Relaxed point defects in In2GaAlN4 (R3m)

Each is one defect in a periodic cell, named by the atoms that it adds and removes. Nearby atoms may have rearranged, and its site needn't be the most stable one. Unless it was free, the lattice is the bulk crystal's, which may come from another functional.

One interstitial N atom (Al9Ga9In18N37, charge -1), relaxed in r2SCAN+rVV10:
73
Lattice="-9.9544 0 0 -4.9772 8.6208 0 -1.6591 -0.9579 -10.9958" pbc="T T T"
In -9.925 1.838 -10.911
In -16.527 7.642 -10.923
N -6.661 1.9 -8.87
N -3.343 1.919 -8.918
N -11.654 4.759 -8.929
N -8.312 4.769 -8.87
N -5.021 4.783 -8.868
N -13.292 7.645 -8.868
N -9.978 7.649 -8.931
N -9.969 1.881 -8.797
N -6.641 7.648 -8.812
In -10 5.731 -8.062
In -6.642 -0.024 -8.017
In -3.358 0.003 -8.047
In -11.648 2.862 -8.011
In -8.306 2.864 -7.978
In -4.995 2.859 -8.016
In -13.292 5.719 -8.022
In -6.672 5.727 -7.963
In -9.957 -0.034 -7.944
N -6.671 -0.006 -5.859
N -3.369 0.032 -5.918
N -11.65 2.868 -5.857
N -5.016 2.879 -5.858
N -13.322 5.734 -5.862
N -10.029 5.731 -5.926
N -9.981 -0.016 -5.799
N -8.321 2.865 -5.821
N -6.672 5.738 -5.8
Ga -8.315 0.945 -5.205
Ga -1.707 0.943 -5.214
Ga -5.004 0.957 -5.237
Ga -9.987 3.834 -5.218
Ga -6.666 3.822 -5.201
Ga -3.35 3.822 -5.237
Ga -11.651 6.689 -5.246
Ga -8.342 6.699 -5.2
Ga -5.008 6.689 -5.198
N -8.851 6.102 -3.361
N -8.076 7.461 -3.375
N -8.297 0.935 -3.256
N -5.028 0.983 -3.296
N -1.604 1.041 -3.269
N -10.016 3.709 -3.271
N -6.627 3.765 -3.251
N -3.338 3.821 -3.291
N -11.68 6.704 -3.305
N -4.94 6.689 -3.248
Al -9.92 7.619 -2.782
Al -9.949 1.893 -2.703
Al -6.627 1.876 -2.707
Al -3.329 1.889 -2.747
Al -8.339 4.526 -2.66
Al -11.616 4.784 -2.75
Al -4.979 4.766 -2.711
Al -13.253 7.641 -2.711
Al -6.453 7.798 -2.666
N -3.316 1.893 -0.893
N -11.617 4.773 -0.898
N -4.958 4.755 -0.861
N -13.246 7.643 -0.853
N -9.931 7.625 -0.907
N -9.923 1.879 -0.838
N -6.627 1.872 -0.847
N -8.256 4.683 -0.811
N -6.547 7.647 -0.818
In -11.604 2.854 -0.05
In -9.929 5.704 -0.073
In -8.268 8.582 -0.075
In -4.965 2.837 -0.005
In -6.615 5.713 -0.009
In -3.305 5.723 -0.003
In -11.563 8.57 -0.005

One interstitial N atom (Al9Ga9In18N37, charge -3), loosely relaxed in r2SCAN+rVV10:
73
Lattice="-9.9544 0 0 -4.9772 8.6208 0 -1.6591 -0.9579 -10.9958" pbc="T T T"
In -8.282 -0.948 -10.962
In -9.935 1.918 -10.963
In -11.609 4.791 -10.973
In -6.641 1.91 -10.903
N -9.953 1.941 -8.861
N -3.322 1.951 -8.906
N -8.328 4.774 -8.926
N -4.949 4.77 -8.907
N -9.989 7.647 -8.927
N -13.249 7.652 -8.861
N -6.639 7.658 -8.91
N -6.641 1.913 -8.781
N -11.62 4.787 -8.845
In -3.347 0.009 -8.075
In -6.64 5.713 -8.065
In -9.946 0.003 -8.028
In -11.622 2.862 -7.965
In -4.961 2.883 -7.951
In -13.287 5.745 -7.965
In -9.945 5.754 -7.987
In -6.628 -0.021 -7.94
In -8.308 2.893 -7.945
N -9.746 0.116 -5.974
N -3.517 0.121 -6.016
N -6.627 5.52 -5.999
N -6.626 -0.007 -5.796
N -11.613 2.87 -5.82
N -8.295 2.879 -5.801
N -4.967 2.874 -5.801
N -13.287 5.752 -5.819
N -9.942 5.75 -5.835
Ga -1.656 0.828 -5.169
Ga -8.255 0.98 -5.219
Ga -4.994 0.972 -5.221
Ga -9.955 3.832 -5.217
Ga -6.631 3.8 -5.224
Ga -3.313 3.834 -5.208
Ga -11.612 6.7 -5.217
Ga -8.186 6.766 -5.18
Ga -5.083 6.771 -5.163
N -6.643 7.66 -4.648
N -9.956 3.832 -3.266
N -3.313 3.834 -3.254
N -11.613 6.7 -3.267
N -8.281 0.963 -3.245
N -4.974 0.958 -3.247
N -6.633 3.824 -3.247
N -8.488 6.589 -3.159
N -1.659 1.176 -3.15
N -4.784 6.59 -3.144
Al -6.634 7.652 -2.854
Al -6.626 1.919 -2.693
Al -9.964 1.955 -2.698
Al -3.305 1.957 -2.688
Al -11.606 4.793 -2.73
Al -8.341 4.782 -2.699
Al -4.936 4.778 -2.686
Al -13.243 7.634 -2.698
Al -9.981 7.624 -2.699
N -11.596 4.796 -0.882
N -6.635 7.662 -0.949
N -9.922 1.932 -0.834
N -6.619 1.922 -0.833
N -3.348 1.939 -0.82
N -4.973 4.749 -0.82
N -8.31 4.766 -0.84
N -13.239 7.677 -0.836
N -9.981 7.661 -0.841
In -6.643 5.756 -0.056
In -8.288 8.607 -0.059
In -4.986 8.611 -0.052
In -11.606 2.88 -0.026
In -13.261 5.744 -0.027

One interstitial N atom (Al9Ga9In18N37, charge +2, atomic moments summing to 0.7 μB), loosely relaxed in r2SCAN+rVV10:
73
Lattice="-9.9544 0 0 -4.9772 8.6208 0 -1.6591 -0.9579 -10.9958" pbc="T T T"
In -8.297 -0.929 -10.973
In -4.979 -0.929 -10.985
In -6.632 1.935 -10.988
In -11.62 4.835 -10.98
In -8.259 4.837 -10.895
In -5.002 4.83 -10.903
In -6.638 7.662 -10.906
N -9.955 1.935 -8.875
N -6.612 1.927 -8.863
N -3.343 1.928 -8.877
N -11.616 4.818 -8.851
N -9.953 7.699 -8.859
N -8.285 4.813 -8.789
N -4.982 4.817 -8.798
N -13.271 7.69 -8.85
N -6.638 7.686 -8.805
In -11.638 2.879 -8.063
In -9.945 0.027 -7.983
In -6.635 0.02 -7.989
In -3.326 0.029 -7.98
In -8.271 2.862 -8.033
In -4.976 2.892 -7.974
In -13.269 5.783 -7.977
In -9.961 5.8 -8.016
In -6.627 5.779 -7.931
N -9.952 0.016 -5.82
N -6.634 0.018 -5.822
N -3.326 0.018 -5.822
N -11.627 2.884 -5.842
N -8.288 2.885 -5.816
N -4.978 2.894 -5.811
N -13.273 5.772 -5.816
N -9.955 5.757 -5.802
N -6.631 5.77 -5.787
Ga -9.956 3.828 -5.618
Ga -8.296 0.947 -5.214
Ga -1.662 0.941 -5.221
Ga -4.978 0.975 -5.208
Ga -6.616 3.868 -5.202
Ga -3.337 3.874 -5.216
Ga -11.637 6.737 -5.21
Ga -8.269 6.74 -5.201
Ga -4.97 6.727 -5.191
N -8.283 0.936 -3.256
N -1.688 0.9 -3.264
N -4.979 0.987 -3.26
N -3.34 3.876 -3.254
N -11.644 6.769 -3.254
N -10.304 3.382 -3.237
N -6.598 3.872 -3.243
N -4.971 6.726 -3.235
N -8.241 6.799 -3.249
N -9.765 4.451 -3.034
Al -6.624 1.933 -2.687
Al -3.329 1.926 -2.698
Al -4.964 4.824 -2.676
Al -13.276 7.682 -2.674
Al -9.947 7.717 -2.685
Al -6.63 7.688 -2.679
Al -9.978 1.539 -2.631
Al -11.885 4.999 -2.601
Al -7.958 5.046 -2.599
N -3.322 1.937 -0.861
N -9.964 1.908 -0.85
N -6.633 1.94 -0.849
N -11.642 4.833 -0.813
N -8.267 4.841 -0.815
N -4.978 4.824 -0.826
N -13.283 7.687 -0.824
N -9.958 7.695 -0.845
N -6.627 7.683 -0.824
In -8.292 2.888 -0.014
In -1.677 2.889 -0.005

One interstitial N atom (Al9Ga9In18N37, charge -2, atomic moments summing to 0.8 μB), loosely relaxed in r2SCAN+rVV10:
73
Lattice="-9.9544 0 0 -4.9772 8.6208 0 -1.6591 -0.9579 -10.9958" pbc="T T T"
In -8.274 -0.954 -10.954
In -9.943 1.905 -10.983
In -11.608 4.788 -10.982
In -6.625 1.889 -10.926
N -9.957 1.942 -8.874
N -3.329 1.955 -8.904
N -11.627 4.794 -8.854
N -8.314 4.784 -8.896
N -4.974 4.789 -8.874
N -9.987 7.649 -8.917
N -6.645 7.674 -8.891
N -6.64 1.91 -8.802
N -13.26 7.657 -8.848
In -3.356 0.02 -8.071
In -9.949 0.015 -8.024
In -6.632 -0.016 -7.954
In -11.622 2.872 -7.983
In -8.308 2.885 -7.966
In -4.972 2.886 -7.964
In -13.286 5.747 -7.966
In -6.649 5.746 -8.025
In -9.955 5.751 -7.992
N -3.495 0.123 -5.986
N -9.789 0.14 -5.948
N -6.658 5.608 -5.924
N -6.634 0.004 -5.808
N -11.62 2.88 -5.835
N -8.285 2.902 -5.817
N -4.985 2.902 -5.812
N -13.283 5.76 -5.818
N -9.957 5.761 -5.839
Ga -1.671 0.868 -5.234
Ga -8.256 1.002 -5.224
Ga -5.009 0.994 -5.227
Ga -9.957 3.839 -5.224
Ga -6.639 3.832 -5.206
Ga -3.317 3.84 -5.211
Ga -11.615 6.71 -5.215
Ga -8.259 6.792 -5.181
Ga -5.01 6.775 -5.144
N -6.613 7.629 -4.629
N -8.276 0.957 -3.255
N -4.974 0.952 -3.259
N -9.96 3.813 -3.27
N -3.302 3.809 -3.259
N -11.605 6.697 -3.266
N -1.651 1.09 -3.222
N -6.631 3.819 -3.241
N -8.469 6.589 -3.181
N -4.771 6.578 -3.138
Al -6.62 7.605 -2.815
Al -9.956 1.925 -2.719
Al -6.624 1.912 -2.693
Al -3.303 1.924 -2.71
Al -11.605 4.787 -2.727
Al -8.335 4.767 -2.698
Al -4.924 4.761 -2.677
Al -13.231 7.631 -2.686
Al -9.978 7.628 -2.7
N -9.938 1.915 -0.857
N -11.604 4.798 -0.877
N -6.626 7.641 -0.929
N -6.617 1.913 -0.837
N -3.326 1.916 -0.848
N -4.963 4.741 -0.815
N -8.305 4.765 -0.841
N -13.236 7.676 -0.826
N -9.972 7.66 -0.846
In -8.279 8.595 -0.05
In -11.605 2.879 -0.029
In -13.265 5.746 -0.003
In -6.635 5.735 -0.03
In -4.983 8.604 -0.036

One interstitial Ga atom (Al9Ga10In18N36, charge +3), loosely relaxed in r2SCAN+rVV10:
73
Lattice="-9.9544 0 0 -4.9772 8.6208 0 -1.6591 -0.9579 -10.9958" pbc="T T T"
In -11.601 -0.95 -10.976
In -8.308 -0.947 -10.986
In -9.951 1.904 -10.984
In -4.973 -0.757 -10.775
In -11.788 4.689 -10.78
In -8.122 4.695 -10.774
N -9.963 1.93 -8.881
N -6.649 1.907 -8.883
N -3.322 1.903 -8.881
N -4.988 4.789 -8.877
N -13.263 7.647 -8.882
N -6.663 7.647 -8.872
N -11.624 4.782 -8.745
N -8.3 4.783 -8.74
N -9.962 7.658 -8.741
In -9.96 -0.006 -8.03
In -6.673 0.013 -7.959
In -3.299 0.014 -7.953
In -11.626 2.832 -7.963
In -8.3 2.831 -7.96
In -4.984 2.866 -8.023
In -13.312 5.754 -7.962
In -6.612 5.754 -7.951
In -9.964 5.738 -7.919
N -9.955 -0.004 -5.86
N -4.972 2.871 -5.859
N -6.643 -0.002 -5.82
N -3.315 -0.005 -5.803
N -11.616 2.867 -5.823
N -8.297 2.865 -5.82
N -13.277 5.743 -5.822
N -9.954 5.744 -5.779
N -6.634 5.746 -5.801
Ga -4.984 0.97 -5.254
Ga -6.625 3.813 -5.254
Ga -8.293 6.703 -5.258
Ga -8.302 0.951 -5.224
Ga -1.648 0.961 -5.244
Ga -9.961 3.814 -5.238
Ga -3.321 3.826 -5.231
Ga -11.629 6.704 -5.238
Ga -4.966 6.708 -5.245
N -8.3 0.955 -3.272
N -4.996 0.987 -3.29
N -1.635 0.982 -3.282
N -9.966 3.801 -3.276
N -6.619 3.801 -3.29
N -3.318 3.831 -3.274
N -11.647 6.711 -3.276
N -8.287 6.71 -3.282
N -4.944 6.712 -3.283
Al -8.291 4.575 -2.815
Al -10.142 7.777 -2.816
Al -6.45 7.771 -2.81
Al -9.946 1.911 -2.726
Al -6.647 1.912 -2.737
Al -3.319 1.924 -2.735
Al -11.62 4.788 -2.731
Al -4.971 4.789 -2.735
Al -13.275 7.676 -2.727
Ga -8.294 6.707 -1.415
N -9.949 1.915 -0.868
N -6.64 1.917 -0.879
N -3.319 1.93 -0.882
N -11.63 4.785 -0.878
N -4.968 4.788 -0.882
N -8.295 4.883 -0.881
N -9.875 7.623 -0.88
N -6.715 7.623 -0.873
N -13.275 7.669 -0.869
In -11.609 2.87 -0.005
In -4.983 2.874 -0.008
In -3.321 5.753 -0.001

One interstitial Ga atom (Al9Ga10In18N36, charge +1), loosely relaxed in r2SCAN+rVV10:
73
Lattice="-9.9544 0 0 -4.9772 8.6208 0 -1.6591 -0.9579 -10.9958" pbc="T T T"
In -11.6 -0.941 -10.951
In -3.318 1.905 -10.988
In -4.993 4.81 -10.982
Ga -9.954 5.735 -9.693
N -9.949 1.908 -8.883
N -6.645 1.916 -8.872
N -3.323 1.912 -8.865
N -4.985 4.795 -8.862
N -13.274 7.669 -8.88
N -11.471 4.866 -8.752
N -9.957 7.507 -8.759
N -6.634 7.664 -8.84
N -8.446 4.869 -8.729
In -9.946 0.001 -7.999
In -6.639 -0.011 -8.012
In -3.325 -0.013 -8.006
In -11.598 2.874 -8.031
In -8.311 2.876 -8.006
In -4.983 2.873 -8.012
In -6.653 5.749 -8
In -13.261 5.756 -8.03
In -9.969 5.761 -7.342
N -11.609 2.869 -5.865
N -4.975 2.868 -5.867
N -13.269 5.746 -5.859
N -9.953 -0.003 -5.843
N -6.647 -0.01 -5.835
N -3.315 -0.01 -5.842
N -8.304 2.863 -5.833
N -6.636 5.746 -5.835
N -9.958 5.741 -5.366
Ga -4.979 0.959 -5.25
Ga -3.318 3.826 -5.264
Ga -8.303 0.949 -5.208
Ga -1.655 0.959 -5.244
Ga -6.629 3.819 -5.249
Ga -4.968 6.702 -5.242
Ga -9.963 3.724 -5.125
Ga -11.712 6.745 -5.12
Ga -8.209 6.746 -5.125
N -8.304 0.953 -3.258
N -4.977 0.973 -3.311
N -1.662 0.975 -3.302
N -6.619 3.821 -3.311
N -3.321 3.828 -3.322
N -4.961 6.692 -3.3
N -9.98 3.783 -3.218
N -11.669 6.71 -3.213
N -8.258 6.724 -3.217
Al -3.322 1.939 -2.773
Al -8.288 4.751 -2.794
Al -4.958 4.778 -2.774
Al -9.985 7.691 -2.789
Al -6.586 7.695 -2.778
Al -9.963 1.895 -2.682
Al -6.639 1.916 -2.731
Al -11.655 4.77 -2.74
Al -13.297 7.672 -2.679
N -8.296 4.7 -0.969
N -10.033 7.717 -0.964
N -6.539 7.729 -0.957
N -6.631 1.924 -0.881
N -3.326 1.977 -0.913
N -11.684 4.762 -0.883
N -4.928 4.763 -0.913
N -9.965 1.911 -0.837
N -13.289 7.67 -0.833
In -3.313 0.04 -0.264
In -9.994 5.729 -0.276
In -6.605 5.74 -0.276
In -6.655 0.021 -0.006
In -8.292 2.854 -0.009
In -4.993 2.871 -0.002

One interstitial Ga atom (Al9Ga10In18N36, charge +2, atomic moments summing to 0.8 μB), loosely relaxed in r2SCAN+rVV10:
73
Lattice="-9.9544 0 0 -4.9772 8.6208 0 -1.6591 -0.9579 -10.9958" pbc="T T T"
In -6.653 1.91 -10.995
In -3.317 1.905 -10.982
In -4.99 4.812 -10.976
In -11.593 -0.937 -10.949
Ga -9.952 5.742 -9.714
N -9.95 1.908 -8.883
N -6.641 1.914 -8.87
N -3.327 1.911 -8.861
N -4.986 4.785 -8.857
N -13.278 7.666 -8.882
N -11.473 4.866 -8.82
N -8.442 4.868 -8.801
N -9.956 7.505 -8.815
N -6.636 7.66 -8.842
In -9.949 0 -7.995
In -6.645 -0.013 -8.018
In -3.32 -0.014 -8.006
In -11.598 2.869 -8.034
In -8.312 2.871 -8.014
In -4.984 2.867 -7.995
In -6.65 5.75 -8.002
In -13.265 5.757 -8.032
In -9.968 5.752 -7.371
N -11.605 2.876 -5.87
N -4.98 2.868 -5.853
N -13.264 5.748 -5.866
N -9.953 -0.002 -5.842
N -6.639 -0.011 -5.847
N -3.323 -0.013 -5.845
N -8.303 2.873 -5.845
N -6.645 5.743 -5.84
N -9.958 5.743 -5.399
Ga -3.318 3.827 -5.27
Ga -8.302 0.951 -5.217
Ga -4.981 0.957 -5.239
Ga -1.654 0.956 -5.243
Ga -6.634 3.822 -5.237
Ga -4.972 6.705 -5.241
Ga -9.958 3.727 -5.123
Ga -8.212 6.747 -5.12
Ga -11.706 6.75 -5.121
N -8.302 0.955 -3.266
N -4.978 0.965 -3.295
N -1.663 0.968 -3.293
N -6.629 3.829 -3.293
N -3.319 3.83 -3.334
N -4.969 6.696 -3.291
N -9.97 3.794 -3.21
N -11.657 6.713 -3.208
N -8.265 6.723 -3.205
Al -3.322 1.945 -2.783
Al -8.289 4.764 -2.762
Al -4.953 4.776 -2.782
Al -9.977 7.687 -2.762
Al -6.597 7.689 -2.758
Al -9.96 1.896 -2.688
Al -6.641 1.917 -2.731
Al -11.658 4.769 -2.749
Al -13.297 7.675 -2.686
N -6.633 1.924 -0.879
N -3.325 2.003 -0.924
N -11.707 4.748 -0.894
N -8.294 4.74 -0.906
N -4.899 4.748 -0.923
N -10.004 7.698 -0.906
N -6.569 7.705 -0.904
N -9.966 1.912 -0.84
N -13.29 7.669 -0.838
In -3.312 0.096 -0.258
In -10.043 5.701 -0.262
In -6.549 5.708 -0.264
In -6.662 0.023 -0.003
In -8.293 2.848 -0.004

One interstitial Al atom (Al10Ga9In18N36, charge +3), loosely relaxed in r2SCAN+rVV10:
73
Lattice="-9.9544 0 0 -4.9772 8.6208 0 -1.6591 -0.9579 -10.9958" pbc="T T T"
In -13.268 1.913 -10.993
In -4.982 4.796 -10.987
In -4.973 -0.77 -10.777
In -11.776 4.698 -10.778
In -8.134 4.703 -10.775
N -9.963 1.938 -8.898
N -6.647 1.909 -8.881
N -3.324 1.902 -8.874
N -4.99 4.79 -8.868
N -13.255 7.643 -8.899
N -6.671 7.643 -8.886
N -11.621 4.783 -8.742
N -8.3 4.784 -8.739
N -9.961 7.659 -8.741
In -9.96 -0.006 -8.063
In -6.673 0.013 -7.962
In -11.625 2.832 -7.964
In -8.301 2.832 -7.962
In -4.983 2.867 -8.017
In -13.31 5.755 -7.962
In -3.298 0.011 -7.949
In -9.961 5.741 -7.911
In -6.615 5.758 -7.945
N -9.953 -0.004 -5.879
N -4.973 2.871 -5.853
N -6.642 -0.004 -5.821
N -3.314 -0.009 -5.796
N -11.615 2.867 -5.823
N -8.298 2.865 -5.82
N -13.275 5.743 -5.821
N -9.951 5.746 -5.77
N -6.638 5.749 -5.794
Ga -4.984 0.968 -5.252
Ga -6.626 3.814 -5.252
Ga -8.303 0.95 -5.228
Ga -1.645 0.96 -5.248
Ga -9.961 3.814 -5.235
Ga -3.321 3.826 -5.228
Ga -11.629 6.703 -5.235
Ga -8.293 6.703 -5.232
Ga -4.965 6.71 -5.248
N -8.301 0.953 -3.274
N -4.997 0.982 -3.286
N -1.634 0.978 -3.284
N -9.965 3.801 -3.272
N -6.623 3.802 -3.286
N -3.318 3.831 -3.269
N -11.645 6.712 -3.272
N -4.947 6.715 -3.282
N -8.287 6.709 -3.239
Al -8.293 4.584 -2.813
Al -10.133 7.77 -2.813
Al -6.457 7.767 -2.809
Al -9.947 1.911 -2.728
Al -6.647 1.912 -2.739
Al -3.318 1.922 -2.731
Al -11.62 4.79 -2.722
Al -4.973 4.791 -2.731
Al -13.275 7.675 -2.727
Al -8.293 6.705 -1.425
N -9.953 1.914 -0.87
N -6.639 1.917 -0.881
N -3.318 1.925 -0.876
N -11.627 4.788 -0.867
N -4.973 4.792 -0.876
N -8.297 4.94 -0.893
N -9.822 7.592 -0.894
N -6.765 7.596 -0.89
N -13.275 7.667 -0.87
In -8.293 2.882 -0.011
In -4.982 2.875 -0.005
In -11.606 8.619 -0.013
In -4.984 8.618 -0.001

One interstitial In atom (Al9Ga9In19N36, charge +3), loosely relaxed in r2SCAN+rVV10:
73
Lattice="-9.9544 0 0 -4.9772 8.6208 0 -1.6591 -0.9579 -10.9958" pbc="T T T"
In -8.332 4.801 -10.986
In -5.036 4.836 -10.963
In -11.706 4.897 -10.78
In -10.156 1.827 -10.686
N -6.626 1.912 -8.97
N -3.258 1.965 -8.957
N -13.268 7.705 -8.969
N -8.293 4.79 -8.875
N -4.962 4.821 -8.873
N -9.932 7.649 -8.892
N -6.606 7.658 -8.897
N -9.956 1.925 -8.675
N -11.601 4.824 -8.737
In -6.619 0.008 -8.075
In -3.288 0.036 -8.1
In -4.958 2.873 -8.103
In -9.939 -0.048 -7.968
In -8.222 2.882 -8.013
In -13.295 5.819 -7.993
In -6.636 5.754 -8.001
In -11.642 2.897 -7.897
In -9.899 5.768 -7.943
N -6.573 -0.018 -5.899
N -3.259 0.036 -5.942
N -8.205 2.827 -5.879
N -4.93 2.894 -5.936
N -9.926 -0.014 -5.834
N -11.562 2.899 -5.76
N -9.897 5.708 -5.768
N -6.626 5.749 -5.83
N -13.253 5.775 -5.839
Ga -4.905 0.984 -5.384
Ga -8.248 0.919 -5.296
Ga -1.625 0.96 -5.251
Ga -6.6 3.824 -5.275
Ga -3.306 3.854 -5.281
Ga -11.571 6.698 -5.285
Ga -8.26 6.761 -5.286
Ga -9.822 3.759 -5.222
Ga -4.973 6.706 -5.232
N -4.891 1.052 -3.407
N -8.371 7.071 -3.373
N -8.23 0.887 -3.338
N -1.643 0.972 -3.291
N -9.552 3.542 -3.27
N -6.468 3.664 -3.341
N -3.402 3.857 -3.316
N -11.583 6.722 -3.297
N -5.008 6.703 -3.283
Al -6.504 1.758 -2.913
Al -3.28 1.962 -2.768
Al -5.048 4.799 -2.75
Al -9.951 7.968 -2.775
Al -9.945 1.763 -2.728
Al -13.336 7.686 -2.744
Al -6.658 7.712 -2.729
Al -12.109 4.998 -2.638
In -9.463 5.497 -2.566
Al -7.867 3.558 -2.162
N -6.87 2.125 -1.065
N -9.973 1.89 -0.87
N -3.387 1.939 -0.92
N -5.006 4.831 -0.896
N -11.584 4.866 -0.903
N -6.704 7.649 -0.884
N -13.304 7.676 -0.905
N -10.003 7.693 -0.923
N -8.384 4.723 -0.788
In -6.719 0.103 -0.097
In -5.064 2.898 -0.092
In -1.711 2.891 -0.086
In -3.346 0.034 -0.011
In -5.037 8.573 -0.009

One interstitial In atom (Al9Ga9In19N36, charge +1), loosely relaxed in r2SCAN+rVV10:
73
Lattice="-9.9544 0 0 -4.9772 8.6208 0 -1.6591 -0.9579 -10.9958" pbc="T T T"
In -11.633 4.95 -9.715
N -9.984 1.937 -8.911
N -6.651 1.887 -8.931
N -3.279 1.939 -8.936
N -8.339 4.781 -8.874
N -4.937 4.802 -8.912
N -13.264 7.593 -8.91
N -9.981 7.591 -8.9
N -6.635 7.661 -8.899
In -9.948 -0.002 -8.058
In -6.647 -0.022 -8.053
In -3.331 0.001 -8.084
In -4.98 2.859 -8.121
In -6.635 5.736 -8.069
In -8.296 2.849 -8.049
In -11.615 2.702 -7.814
N -11.627 4.806 -7.713
In -13.48 5.836 -7.734
In -9.768 5.828 -7.74
N -4.964 2.872 -5.978
N -9.959 -0.014 -5.877
N -6.637 -0.013 -5.898
N -3.311 -0.006 -5.906
N -8.295 2.865 -5.893
N -6.628 5.747 -5.891
N -11.615 2.784 -5.707
N -13.351 5.777 -5.653
N -9.88 5.779 -5.662
Ga -8.299 0.946 -5.269
Ga -4.971 0.984 -5.347
Ga -6.601 3.811 -5.342
Ga -3.346 3.797 -5.272
Ga -1.659 0.9 -5.192
Ga -9.953 3.811 -5.242
Ga -11.617 6.703 -5.239
Ga -8.234 6.735 -5.215
Ga -5.03 6.729 -5.167
N -4.976 1.032 -3.413
N -6.565 3.791 -3.409
N -1.663 0.924 -3.254
N -8.294 0.955 -3.322
N -9.946 3.825 -3.301
N -3.393 3.784 -3.344
N -11.614 6.714 -3.298
N -8.264 6.718 -3.282
N -5.01 6.716 -3.237
Al -11.753 4.718 -2.901
Al -8.148 4.712 -2.917
Al -9.958 7.824 -2.922
Al -6.633 1.918 -2.785
Al -3.326 1.909 -2.753
Al -9.953 1.902 -2.747
Al -4.986 4.787 -2.744
Al -13.284 7.673 -2.741
Al -6.635 7.667 -2.681
In -9.932 5.747 -1.184
N -11.74 4.732 -1.07
N -8.142 4.714 -1.085
N -9.956 7.83 -1.097
N -9.947 1.918 -0.899
N -6.647 1.916 -0.923
N -3.317 1.914 -0.894
N -4.984 4.8 -0.882
N -13.276 7.675 -0.895
N -6.641 7.663 -0.838
In -6.633 -0.006 -0.066
In -11.599 2.891 -0.075
In -8.302 2.891 -0.056
In -4.986 2.871 -0.069
In -13.259 5.763 -0.057
In -9.951 0.01 -0.029
In -6.655 5.747 -0.018
In -8.313 8.614 -0.047

One interstitial In atom (Al9Ga9In19N36, charge +2, atomic moments summing to 0.7 μB), loosely relaxed in r2SCAN+rVV10:
73
Lattice="-9.9544 0 0 -4.9772 8.6208 0 -1.6591 -0.9579 -10.9958" pbc="T T T"
In -11.632 6.058 -9.703
N -9.96 1.848 -8.916
N -3.315 1.842 -8.93
N -6.653 1.85 -8.933
N -8.321 4.725 -8.88
N -4.976 4.737 -8.898
N -13.207 7.503 -8.949
N -10.044 7.496 -8.933
N -6.642 7.604 -8.901
In -9.949 -0.071 -8.057
In -3.341 -0.074 -8.066
In -4.981 2.801 -8.09
N -11.634 4.821 -8.062
In -6.651 -0.002 -7.986
In -11.62 2.769 -7.993
In -8.303 2.798 -8.039
In -6.647 5.687 -8.048
In -13.523 5.684 -7.702
In -9.738 5.67 -7.696
N -9.944 -0.036 -5.891
N -6.637 -0.028 -5.865
N -3.322 -0.032 -5.902
N -4.967 2.844 -5.947
N -8.296 2.852 -5.888
N -6.633 5.734 -5.881
N -11.613 2.803 -5.823
N -13.318 5.747 -5.653
N -9.909 5.744 -5.647
Ga -8.303 0.94 -5.262
Ga -4.968 0.951 -5.304
Ga -6.606 3.802 -5.328
Ga -3.327 3.766 -5.267
Ga -1.653 0.917 -5.249
Ga -9.964 3.77 -5.231
Ga -11.614 6.696 -5.213
Ga -8.247 6.716 -5.204
Ga -5.022 6.71 -5.182
N -4.972 0.977 -3.361
N -6.581 3.809 -3.397
N -1.662 0.932 -3.294
N -8.293 0.952 -3.317
N -9.951 3.815 -3.288
N -3.364 3.794 -3.342
N -11.61 6.711 -3.271
N -8.274 6.714 -3.267
N -5.004 6.713 -3.259
Al -11.714 4.74 -2.873
Al -8.185 4.734 -2.892
Al -6.629 1.934 -2.814
Al -3.32 1.922 -2.789
Al -4.98 4.79 -2.752
Al -13.294 7.664 -2.757
Al -9.953 7.739 -2.848
Al -9.954 1.899 -2.748
Al -6.624 7.664 -2.718
N -6.634 1.998 -0.962
N -11.75 4.739 -1.028
N -8.128 4.72 -1.048
N -9.952 7.786 -0.96
N -9.948 1.925 -0.895
N -3.32 1.99 -0.938
N -4.974 4.832 -0.89
In -9.932 5.6 -0.885
N -13.299 7.669 -0.909
N -6.615 7.664 -0.872
In -6.738 0.12 -0.17
In -3.221 0.117 -0.138
In -11.597 2.898 -0.052
In -4.98 2.918 -0.064
In -9.951 0.018 -0.025
In -8.301 2.897 -0.041
In -13.261 5.779 -0.025
In -6.64 5.765 -0.009
